Relaxed structures: P-3m1 Ge2As2Te5(0001) on P63/mmc SrCuAs(11-20)

4 cells of Ge2As2Te5(0001) on 1 of SrCuAs(11-20), with [1-100] along [1-100]; the film is strained by +3.5% and +3.2% in the plane and −2.9% along its normal. The learned potential PET-MAD placed the film on the substrate, for up to three pairs of terminations. DFT then relaxed up to 6 Å on each side of the interface, with the rest of the substrate held and the rest of the film rigid, and the same atoms of each slab alone.

The interface (38 As, 22 Cu, 16 Ge, 22 Sr and 40 Te atoms), relaxed in r2SCAN+rVV10:
138
Lattice="7.3473 0 0 0 8.5123 0 0 0 67.2" pbc="T T F"
As 2.3 2.123 6.918
As 5.05 6.378 6.918
Sr 0 4.257 6.955
Sr 0.003 8.511 6.955
Cu 4.589 2.126 7.282
Cu 2.756 6.377 7.28
As 6.165 2.127 9.045
Cu 1.273 2.129 9.075
Sr 3.673 4.254 9.085
As 1.184 6.384 9.05
Cu 6.076 6.385 9.076
Sr 3.672 8.511 9.082
Sr 7.346 0 11.194
As 2.443 2.125 11.203
Cu 4.895 2.128 11.182
Sr 0.001 4.254 11.194
Cu 2.455 6.385 11.184
As 4.906 6.382 11.204
Sr 3.674 0 13.296
Cu 1.225 2.128 13.296
As 6.123 2.128 13.296
Sr 3.674 4.256 13.296
As 1.225 6.384 13.296
Cu 6.123 6.384 13.296
Sr 0 0 15.417
As 2.449 2.128 15.417
Cu 4.898 2.128 15.417
Sr 0 4.256 15.417
Cu 2.449 6.384 15.417
As 4.898 6.384 15.417
Sr 3.674 0 17.538
Cu 1.225 2.128 17.538
As 6.123 2.128 17.538
Sr 3.674 4.256 17.538
As 1.225 6.384 17.538
Cu 6.123 6.384 17.538
Sr 0 0 19.659
As 2.449 2.128 19.659
Cu 4.898 2.128 19.659
Sr 0 4.256 19.659
Cu 2.449 6.384 19.659
As 4.898 6.384 19.659
Sr 3.674 0 21.78
Cu 1.225 2.128 21.78
As 6.123 2.128 21.78
Sr 3.674 4.256 21.78
As 1.225 6.384 21.78
Cu 6.123 6.384 21.78
As 4.906 6.378 23.841
As 2.444 2.119 23.909
Cu 4.899 2.118 23.904
Sr 7.344 4.255 23.901
Cu 2.458 6.384 23.88
Sr 7.343 8.494 23.9
Cu 6.163 6.358 25.914
Cu 1.145 2.1 25.956
Sr 3.689 4.287 25.98
As 1.244 6.378 25.993
Sr 3.722 8.454 26.005
As 6.093 2.114 26.06
As 2.447 2.025 27.915
As 4.979 6.321 27.957
Cu 2.61 6.363 28.039
Cu 4.783 2.301 28.133
Sr 0.041 4.3 28.13
Sr 7.322 8.416 28.133
Te 5.018 3.893 30.249
Te 1.409 2.009 30.381
Te 1.522 6.311 30.396
Te 5.036 8.505 30.475
As 5.907 2.082 31.973
As 6.096 6.551 31.993
As 2.454 0.036 32.142
As 2.482 4.357 32.102
Te 3.928 6.348 33.716
Te 3.856 2.082 33.775
Te 0.31 4.23 33.767
Te 0.249 8.446 33.782
Ge 5.023 0.083 35.452
Ge 1.349 2.211 35.452
Ge 5.023 4.339 35.452
Ge 1.349 6.467 35.452
Te 6.393 2.044 37.179
Te 2.719 4.172 37.179
Te 6.393 6.3 37.179
Te 2.719 8.428 37.179
Ge 0.13 0.091 38.927
Ge 3.803 2.219 38.927
Ge 0.13 4.347 38.927
Ge 3.803 6.475 38.927
Te 1.473 2.072 40.562
Te 5.146 4.2 40.562
Te 1.473 6.328 40.562
Te 5.146 8.456 40.562
As 2.548 0.156 42.416
As 6.221 2.284 42.416
As 2.548 4.412 42.416
As 6.221 6.54 42.416
Te 3.898 2.102 43.884
Te 0.225 4.23 43.884
Te 3.898 6.359 43.884
Te 0.225 8.487 43.884
Te 1.461 2.083 46.876
Te 5.135 4.211 46.876
Te 1.461 6.339 46.876
Te 5.135 8.467 46.876
As 2.547 0.083 48.352
As 6.221 2.211 48.352
As 2.547 4.339 48.352
As 6.221 6.467 48.352
Te 3.924 2.064 50.186
Te 0.25 4.192 50.186
Te 3.924 6.32 50.186
Te 0.25 8.448 50.186
Ge 5.023 0.083 51.846
Ge 1.349 2.211 51.846
Ge 5.023 4.339 51.846
Ge 1.349 6.467 51.846
Te 6.393 2.044 53.574
Te 2.719 4.172 53.574
Te 6.393 6.3 53.574
Te 2.719 8.428 53.574
Ge 0.13 0.091 55.321
Ge 3.803 2.219 55.321
Ge 0.13 4.347 55.321
Ge 3.803 6.475 55.321
Te 1.473 2.072 56.952
Te 5.147 4.2 56.952
Te 1.473 6.328 56.952
Te 5.147 8.456 56.952
As 2.536 0.186 58.779
As 6.21 2.314 58.779
As 2.536 4.442 58.779
As 6.21 6.571 58.779
Te 3.905 2.087 60.278
Te 0.232 4.215 60.278
Te 3.905 6.343 60.278
Te 0.232 8.472 60.278

The strained slab of P-3m1 Ge2As2Te5(0001) alone (16 As, 16 Ge and 40 Te atoms), relaxed in r2SCAN+rVV10:
72
Lattice="7.3473 0 0 0 8.5123 0 0 0 43.2" pbc="T T F"
Te 1.431 1.983 6.659
Te 5.105 4.111 6.661
Te 1.432 6.239 6.661
Te 5.105 8.368 6.661
As 2.566 0.067 8.157
As 6.24 2.195 8.159
As 2.566 4.322 8.158
As 6.24 6.452 8.159
Te 3.876 1.954 9.969
Te 0.202 4.083 9.969
Te 3.876 6.21 9.969
Te 0.202 8.339 9.969
Ge 4.983 0.024 11.668
Ge 1.31 2.152 11.668
Ge 4.983 4.28 11.668
Ge 1.31 6.408 11.668
Te 6.353 1.984 13.395
Te 2.68 4.112 13.395
Te 6.353 6.24 13.395
Te 2.68 8.368 13.395
Ge 0.09 0.031 15.142
Ge 3.764 2.159 15.142
Ge 0.09 4.287 15.142
Ge 3.764 6.415 15.142
Te 1.433 2.013 16.777
Te 5.107 4.141 16.777
Te 1.433 6.269 16.777
Te 5.107 8.397 16.777
As 2.508 0.096 18.631
As 6.182 2.224 18.631
As 2.508 4.353 18.631
As 6.182 6.481 18.631
Te 3.859 2.043 20.1
Te 0.185 4.171 20.1
Te 3.859 6.299 20.1
Te 0.185 8.427 20.1
Te 1.422 2.023 23.091
Te 5.096 4.151 23.091
Te 1.422 6.279 23.091
Te 5.096 8.407 23.091
As 2.508 0.023 24.568
As 6.181 2.151 24.568
As 2.508 4.28 24.568
As 6.181 6.408 24.568
Te 3.884 2.004 26.401
Te 0.21 4.132 26.401
Te 3.884 6.26 26.401
Te 0.21 8.389 26.401
Ge 4.983 0.024 28.062
Ge 1.31 2.152 28.062
Ge 4.983 4.28 28.062
Ge 1.31 6.408 28.062
Te 6.353 1.984 29.789
Te 2.68 4.112 29.789
Te 6.353 6.24 29.789
Te 2.68 8.368 29.789
Ge 0.09 0.031 31.537
Ge 3.764 2.159 31.537
Ge 0.09 4.287 31.537
Ge 3.764 6.415 31.537
Te 1.434 2.012 33.167
Te 5.107 4.14 33.167
Te 1.434 6.268 33.167
Te 5.107 8.396 33.167
As 2.497 0.127 34.995
As 6.171 2.255 34.995
As 2.497 4.383 34.995
As 6.171 6.511 34.995
Te 3.866 2.028 36.494
Te 0.192 4.156 36.494
Te 3.866 6.284 36.494
Te 0.192 8.412 36.494
